Relaxed surfaces of Tb2CdGe2 (P4/mbm)

Miller indices refer to the conventional cell with roughly a = 7.3 Å, c = 4.2 Å. A slab's termination, or an adsorbate's site, needn't be the most stable one. Unless it was free, the lattice is the bulk crystal's, which may come from another functional.

A (100) slab (8 Cd, 16 Ge and 16 Tb atoms), relaxed in r2SCAN:
40
Lattice="4.2006 0 0 0 14.6052 0 0 0 29.9852" pbc="T T F"
Cd 2.1 14.376 7.803
Ge 2.1 11.677 8.613
Ge 2.1 4.288 8.674
Tb 0 2.331 8.979
Tb 0 9.792 9.066
Tb 0 5.898 9.943
Tb 0 13.268 10.005
Ge 2.1 8.133 10.324
Ge 2.1 0.904 10.542
Cd 2.1 3.647 11.342
Cd 2.1 10.959 11.337
Ge 2.1 6.439 12.188
Ge 2.1 13.708 12.263
Tb 0 8.583 12.617
Tb 0 1.267 12.678
Tb 0 4.965 13.691
Tb 0 12.26 13.704
Ge 2.1 2.783 14.1
Ge 2.1 10.078 14.089
Cd 2.1 7.319 14.965
Cd 2.1 14.589 15.02
Ge 2.1 4.519 15.885
Ge 2.1 11.83 15.896
Tb 0 2.338 16.295
Tb 0 9.648 16.281
Tb 0 6.035 17.308
Tb 0 13.325 17.369
Ge 2.1 8.199 17.722
Ge 2.1 0.864 17.797
Cd 2.1 3.656 18.644
Cd 2.1 10.949 18.648
Ge 2.1 6.399 19.443
Ge 2.1 13.775 19.661
Tb 0 1.405 20.042
Tb 0 8.64 19.98
Tb 0 12.116 20.919
Tb 0 4.971 21.006
Ge 2.1 3.014 21.311
Ge 2.1 10.23 21.372
Cd 2.1 7.531 22.183

A (100) slab (4 Cd, 8 Ge and 8 Tb atoms), relaxed in r2SCAN with the first 7 atoms held:
20
Lattice="4.2006 0 0 0 7.3026 0 0 0 29.1028" pbc="T T F"
Ge 2.1 6.42 12.224
Tb 0 1.305 12.647
Tb 0 4.957 13.687
Ge 2.1 2.769 14.11
Cd 2.1 0 14.993
Ge 2.1 4.534 15.875
Tb 0 2.346 16.298
Cd 2.1 7.027 7.766
Ge 2.1 4.319 8.588
Tb 0 2.358 8.925
Tb 0 5.927 9.964
Ge 2.1 0.911 10.492
Cd 2.1 3.667 11.304
Tb 0 6.037 17.333
Ge 2.1 0.875 17.767
Cd 2.1 3.668 18.625
Ge 2.1 6.464 19.617
Tb 0 1.365 19.996
Tb 0 4.843 20.891
Ge 2.1 2.949 21.301

A (201) slab (8 Cd, 16 Ge and 16 Tb atoms), relaxed in r2SCAN:
40
Lattice="7.3026 0 0 0 11.1314 0 0 0 24.9791" pbc="T T F"
Ge 6.341 2.985 7.642
Ge 4.613 8.551 7.642
Tb 4.98 5.534 8.027
Tb 5.974 11.1 8.027
Cd 3.687 2.581 8.56
Cd 7.267 8.146 8.56
Ge 0.934 1.74 8.8
Tb 1.253 4.755 8.808
Ge 2.717 7.305 8.8
Tb 2.398 10.321 8.808
Ge 4.517 0.577 10.429
Ge 6.437 6.142 10.429
Tb 6.038 3.094 10.754
Tb 4.916 8.659 10.754
Cd 0.031 0.03 11.119
Cd 3.62 5.596 11.119
Tb 2.331 2.398 11.512
Tb 1.321 7.964 11.512
Ge 0.869 4.942 11.789
Ge 2.782 10.508 11.789
Ge 4.521 3.723 13.19
Ge 6.433 9.289 13.19
Tb 4.972 0.702 13.468
Tb 5.982 6.267 13.468
Cd 7.271 3.07 13.86
Cd 3.683 8.635 13.86
Tb 1.265 0.006 14.225
Tb 2.386 5.572 14.225
Ge 2.786 2.523 14.55
Ge 0.865 8.089 14.55
Ge 6.368 1.36 16.179
Tb 4.904 3.911 16.171
Ge 4.585 6.926 16.179
Tb 6.049 9.476 16.171
Cd 3.615 0.519 16.419
Cd 0.036 6.085 16.419
Tb 1.329 3.132 16.953
Tb 2.322 8.697 16.953
Ge 0.962 0.115 17.337
Ge 2.69 5.681 17.337

A (211) slab (16 Cd, 32 Ge and 32 Tb atoms), relaxed in r2SCAN:
80
Lattice="11.1314 0 0 -4.7907 15.6105 0 0 0 25.6931" pbc="T T F"
Cd 1.882 0.575 8.157
Ge -1.25 7.604 8.459
Ge 1.915 15.391 8.453
Ge 5.399 3.833 8.611
Ge -2.521 11.634 8.598
Tb 1.676 7.317 8.685
Tb 4.796 15.076 8.687
Tb 7.254 6.245 8.937
Tb -0.67 14.01 8.895
Ge -0.3 2.157 9.141
Tb 5.587 11.296 9.122
Ge -3.82 13.693 9.083
Tb 2.438 3.574 9.18
Ge 4.184 5.932 9.184
Ge 2.917 9.959 9.18
Cd 2.578 12.778 9.223
Cd -0.551 5.013 9.257
Tb 7.811 2.464 9.453
Tb -0.146 10.255 9.463
Cd 7.906 9.2 9.941
Cd 4.855 1.42 10.122
Tb 4.833 8.224 10.982
Tb 1.608 0.361 11.158
Ge 9.786 0.925 11.202
Ge 8.522 4.766 11.218
Ge 1.835 8.747 11.195
Ge 0.562 12.587 11.216
Tb -0.755 7.249 11.498
Tb 2.404 15.054 11.496
Tb 5.484 4.452 11.639
Cd 2.485 5.882 11.641
Tb -2.467 12.267 11.604
Cd 5.554 13.67 11.574
Ge 7.316 6.884 11.849
Ge -0.636 14.696 11.832
Ge 2.936 2.998 11.938
Ge 6.12 10.817 11.893
Tb -0.073 3.508 12.079
Tb 3.108 11.332 12.079
Cd -0.054 10.233 12.825
Cd 7.944 2.437 12.868
Tb 4.782 1.338 13.614
Tb 7.964 9.162 13.614
Ge 1.771 1.853 13.8
Ge 0.575 5.786 13.844
Ge 4.955 9.672 13.755
Ge 3.736 13.584 13.862
Tb 10.358 0.403 14.089
Cd 5.406 6.788 14.052
Tb 2.407 8.218 14.055
Cd -2.454 14.611 14.119
Tb 8.645 5.421 14.195
Tb 0.695 13.227 14.197
Ge 7.329 0.083 14.477
Ge 6.055 3.923 14.498
Ge -0.632 7.904 14.475
Ge -1.896 11.745 14.491
Tb 6.282 12.309 14.535
Tb 3.058 4.446 14.711
Cd 3.035 11.25 15.571
Cd -0.015 3.47 15.752
Tb 8.036 2.415 16.231
Tb 0.08 10.206 16.24
Cd 8.442 7.657 16.436
Ge 4.974 2.711 16.513
Ge 3.707 6.738 16.509
Tb 5.452 9.096 16.513
Cd 0.522 15.503 16.47
Tb 2.304 1.374 16.572
Ge -2.941 10.513 16.552
Ge -4.212 14.587 16.61
Tb 0.636 6.425 16.756
Tb 3.77 14.271 16.798
Tb 6.214 5.353 17.008
Tb -1.696 13.204 17.006
Ge 10.411 1.036 17.095
Ge 2.491 8.837 17.082
Ge 9.141 5.066 17.235
Ge 1.185 12.889 17.24
Cd 6.009 12.095 17.536

A (110) slab (6 Cd, 12 Ge and 12 Tb atoms), relaxed in r2SCAN:
30
Lattice="4.2006 0 0 0 10.3274 0 0 0 30.8711" pbc="T T F"
Cd 2.1 10.28 7.751
Tb 0 2.351 8.48
Ge 2.1 7.714 9.005
Ge 2.1 3.833 9.998
Tb 0 5.941 10.189
Tb 0 9.542 10.248
Ge 2.1 1.353 10.372
Ge 2.1 7.775 11.523
Tb 0 2.628 12.11
Cd 2.1 5.201 12.783
Cd 2.1 0.014 12.86
Tb 0 7.769 13.598
Ge 2.1 2.637 14.184
Tb 0 0.782 15.436
Tb 0 4.48 15.436
Ge 2.1 6.536 15.436
Ge 2.1 9.042 15.436
Ge 2.1 2.637 16.687
Tb 0 7.769 17.273
Cd 2.1 0.014 18.011
Cd 2.1 5.201 18.088
Tb 0 2.628 18.761
Ge 2.1 7.775 19.348
Ge 2.1 1.353 20.499
Tb 0 9.542 20.623
Tb 0 5.941 20.682
Ge 2.1 3.833 20.873
Ge 2.1 7.714 21.867
Tb 0 2.351 22.391
Cd 2.1 10.28 23.12

A (310) slab (10 Cd, 20 Ge and 20 Tb atoms), relaxed in r2SCAN:
50
Lattice="4.2006 0 0 0 23.0928 0 0 0 25.8103" pbc="T T F"
Ge 2.1 20.676 7.837
Tb 0 13.682 7.948
Ge 2.1 1.816 8.214
Tb 0 9.599 8.152
Ge 2.1 7.632 8.306
Cd 2.1 16.144 8.264
Cd 2.1 4.742 8.418
Tb 0 22.689 8.397
Ge 2.1 11.673 8.649
Tb 0 18.853 8.676
Ge 2.1 13.818 10.025
Tb 0 2.856 10.19
Tb 0 6.626 10.153
Ge 2.1 0.688 10.464
Cd 2.1 20.866 10.532
Ge 2.1 17.897 10.572
Cd 2.1 9.212 10.665
Tb 0 15.685 10.963
Tb 0 11.874 11.086
Ge 2.1 4.66 11.323
Tb 0 22.836 12.346
Ge 2.1 6.864 12.464
Tb 0 18.968 12.526
Cd 2.1 2.309 12.905
Ge 2.1 10.941 12.946
Cd 2.1 13.856 12.905
Ge 2.1 16.771 12.864
Tb 0 8.743 13.284
Ge 2.1 20.847 13.346
Tb 0 4.875 13.464
Ge 2.1 23.051 14.487
Tb 0 15.838 14.724
Tb 0 12.026 14.847
Cd 2.1 18.5 15.146
Ge 2.1 9.814 15.239
Ge 2.1 3.93 15.347
Cd 2.1 6.846 15.279
Tb 0 1.763 15.62
Tb 0 21.086 15.657
Ge 2.1 13.894 15.785
Tb 0 8.859 17.134
Ge 2.1 16.038 17.161
Tb 0 5.022 17.414
Cd 2.1 22.969 17.393
Cd 2.1 11.567 17.547
Ge 2.1 20.079 17.504
Ge 2.1 2.802 17.597
Tb 0 18.113 17.658
Tb 0 14.029 17.862
Ge 2.1 7.036 17.973

A (210) slab (16 Cd, 32 Ge and 32 Tb atoms), relaxed in r2SCAN:
80
Lattice="4.2006 0 0 0 32.6581 0 0 0 28.4433" pbc="T T F"
Cd 2.1 31.107 7.808
Ge 2.1 28.24 8.129
Ge 2.1 11.766 8.162
Ge 2.1 24.047 8.237
Ge 2.1 7.56 8.322
Tb 0 9.619 8.6
Tb 0 26.103 8.569
Tb 0 17.188 9.222
Tb 0 0.674 9.297
Cd 2.1 19.658 9.254
Tb 0 22.375 9.323
Cd 2.1 3.245 9.385
Tb 0 5.931 9.457
Tb 0 13.174 9.778
Tb 0 29.566 9.86
Ge 2.1 15.293 10.157
Ge 2.1 11.014 10.498
Ge 2.1 27.462 10.521
Ge 2.1 31.555 10.673
Cd 2.1 24.602 10.9
Cd 2.1 8.179 10.979
Ge 2.1 17.561 11.289
Ge 2.1 21.693 11.321
Ge 2.1 1.24 11.433
Ge 2.1 5.31 11.483
Tb 0 19.537 11.979
Tb 0 3.178 12.151
Tb 0 10.407 12.482
Cd 2.1 13.092 12.453
Tb 0 15.748 12.549
Tb 0 26.774 12.487
Cd 2.1 29.415 12.606
Tb 0 32.077 12.781
Tb 0 22.994 13.134
Tb 0 6.628 13.258
Ge 2.1 20.852 13.705
Ge 2.1 8.603 13.832
Ge 2.1 24.954 13.771
Ge 2.1 4.503 13.902
Cd 2.1 17.954 14.124
Cd 2.1 1.641 14.319
Ge 2.1 15.092 14.541
Ge 2.1 10.991 14.611
Ge 2.1 27.299 14.672
Ge 2.1 31.401 14.739
Tb 0 12.967 15.185
Tb 0 29.259 15.309
Tb 0 20.176 15.662
Cd 2.1 22.838 15.838
Tb 0 3.847 15.894
Cd 2.1 6.503 15.99
Tb 0 9.188 15.961
Tb 0 25.479 15.956
Tb 0 16.417 16.293
Tb 0 0.058 16.464
Ge 2.1 14.285 16.961
Ge 2.1 18.355 17.011
Ge 2.1 30.56 17.123
Ge 2.1 2.034 17.154
Cd 2.1 11.416 17.464
Cd 2.1 27.651 17.543
Ge 2.1 20.698 17.77
Ge 2.1 8.581 17.945
Ge 2.1 24.791 17.922
Ge 2.1 4.302 18.286
Tb 0 22.687 18.583
Tb 0 6.421 18.665
Tb 0 13.664 18.986
Cd 2.1 16.35 19.058
Tb 0 18.921 19.147
Tb 0 29.878 19.12
Tb 0 2.407 19.221
Cd 2.1 32.595 19.189
Tb 0 9.976 19.843
Tb 0 26.15 19.874
Ge 2.1 12.035 20.122
Ge 2.1 28.206 20.206
Ge 2.1 7.829 20.281
Ge 2.1 24.013 20.314
Cd 2.1 21.146 20.635

A (301) slab (20 Cd, 40 Ge and 40 Tb atoms), relaxed in r2SCAN:
100
Lattice="14.5648 0 0 0 14.6052 0 0 0 25.9106" pbc="T T F"
Ge 11.381 0.934 7.979
Tb 13.829 2.425 8.016
Ge 11.396 8.275 7.963
Tb 13.874 9.724 8.011
Cd 4 12.64 8.176
Ge 1.344 11.697 8.364
Ge 1.219 4.401 8.483
Tb 8.462 1.325 8.849
Tb 13.381 6.025 8.784
Tb 8.495 8.655 8.848
Tb 13.415 13.347 8.756
Ge 5.955 2.774 8.947
Cd 11.038 3.618 8.921
Ge 5.853 10.041 8.91
Cd 11.069 10.951 8.88
Ge 10.382 6.409 9.344
Ge 10.376 13.679 9.339
Cd 5.578 0.032 9.736
Tb 3.015 2.451 9.741
Tb 7.902 4.916 9.795
Tb 7.849 12.23 9.763
Tb 2.984 9.731 9.854
Ge 0.476 0.876 10.038
Cd 5.742 7.344 9.994
Ge 0.486 8.156 10.036
Ge 5 4.581 10.419
Tb 2.419 5.939 10.747
Ge 4.993 11.729 10.682
Tb 2.421 13.308 10.776
Cd 0.077 3.661 10.917
Cd 0.111 10.966 10.9
Tb 12.072 1.245 10.986
Tb 12.077 8.567 10.974
Ge 9.524 2.754 11.142
Ge 9.525 10.092 11.111
Ge 14.104 13.752 11.628
Ge 14.1 6.456 11.666
Tb 11.536 4.962 11.82
Tb 11.56 12.259 11.823
Tb 6.603 2.346 11.947
Cd 9.123 7.285 11.903
Cd 9.146 14.562 11.904
Tb 6.621 9.652 12.025
Ge 4.059 0.888 12.124
Ge 4.057 8.145 12.164
Ge 8.629 4.498 12.692
Ge 8.636 11.823 12.661
Tb 6.068 5.962 12.909
Tb 6.078 13.312 12.875
Tb 1.174 1.341 13.002
Cd 3.621 3.651 12.955
Tb 1.164 8.596 13.036
Cd 3.621 10.954 12.955
Ge 13.178 2.805 13.218
Ge 13.17 10.084 13.25
Ge 3.185 13.763 13.747
Ge 3.183 6.414 13.787
Tb 0.621 12.256 13.886
Cd 12.683 0.018 14.008
Tb 0.639 4.957 13.963
Cd 12.661 7.345 14.007
Tb 10.271 2.341 14.091
Tb 10.247 9.649 14.088
Ge 7.707 0.847 14.244
Ge 7.703 8.156 14.283
Ge 12.283 4.548 14.769
Ge 12.282 11.816 14.799
Tb 9.735 6.058 14.925
Tb 9.73 13.34 14.937
Cd 7.165 3.641 14.994
Cd 7.131 10.942 15.011
Tb 4.821 8.6 15.135
Tb 4.823 1.363 15.163
Ge 2.249 10.179 15.229
Ge 2.242 2.721 15.492
Ge 6.766 6.427 15.873
Ge 6.756 13.752 15.874
Cd 1.5 14.564 15.917
Tb 13.905 2.387 16.116
Tb 13.957 9.677 16.148
Tb 4.258 12.177 16.057
Tb 4.227 4.852 16.17
Cd 1.664 7.271 16.174
Ge 11.425 0.893 16.567
Ge 11.431 8.229 16.571
Cd 10.769 3.685 16.99
Ge 1.287 4.528 16.964
Cd 10.738 10.957 17.031
Ge 1.389 11.867 17.001
Tb 8.425 1.277 17.127
Tb 13.345 5.978 17.062
Tb 13.312 13.252 17.063
Tb 8.392 8.561 17.155
Ge 6.023 2.902 17.428
Ge 5.898 10.211 17.547
Cd 3.242 9.268 17.735
Tb 7.978 4.878 17.895
Ge 10.426 6.369 17.931
Tb 7.933 12.184 17.9
Ge 10.411 13.632 17.947

A (221) slab (10 Cd, 20 Ge and 20 Tb atoms), relaxed in r2SCAN with the first 20 atoms held:
50
Lattice="10.3274 0 0 5.1637 9.8613 0 0 0 25.7878" pbc="T T F"
Cd 5.164 2.664 11.026
Cd 10.327 2.664 11.026
Ge 11.661 7.595 11.026
Ge 14.157 7.595 11.026
Tb 2.582 4.839 11.499
Ge 7.746 6.941 12.089
Tb 5.899 9.384 12.126
Tb 9.592 9.384 12.126
Ge 2.582 1.966 12.163
Tb 7.746 4.068 12.753
Ge 6.498 1.312 13.226
Ge 8.993 1.312 13.226
Cd 5.164 6.243 13.226
Cd 10.327 6.243 13.226
Tb 12.909 8.417 13.699
Ge 2.582 0.659 14.289
Tb 4.428 3.102 14.325
Tb 11.063 3.102 14.325
Ge 12.909 5.544 14.362
Tb 7.746 7.647 14.952
Ge 12.909 9.657 7.564
Ge 7.746 4.579 7.776
Tb 6.02 2.237 7.855
Tb 9.471 2.237 7.855
Tb 12.909 6.827 8.453
Ge 3.825 3.993 8.71
Ge 11.666 3.993 8.71
Cd 5.083 9.167 8.968
Cd 10.408 9.167 8.968
Tb 2.582 1.317 9.339
Tb 5.93 5.799 9.849
Tb 9.561 5.799 9.849
Ge 7.746 8.24 9.84
Ge 7.746 3.348 9.945
Tb 7.746 0.496 10.619
Ge 6.501 4.897 15.423
Ge 8.991 4.897 15.423
Cd 10.403 9.766 15.566
Cd 15.415 9.766 15.566
Tb 7.746 2.044 15.986
Tb 4.402 6.73 16.515
Tb 11.089 6.73 16.515
Ge 2.582 4.3 16.619
Ge 12.909 9.033 16.651
Tb 2.582 1.24 17.116
Cd 5.192 3.371 17.444
Cd 10.299 3.371 17.444
Ge 6.503 8.423 17.681
Ge 8.988 8.423 17.681
Tb 7.746 5.756 17.952
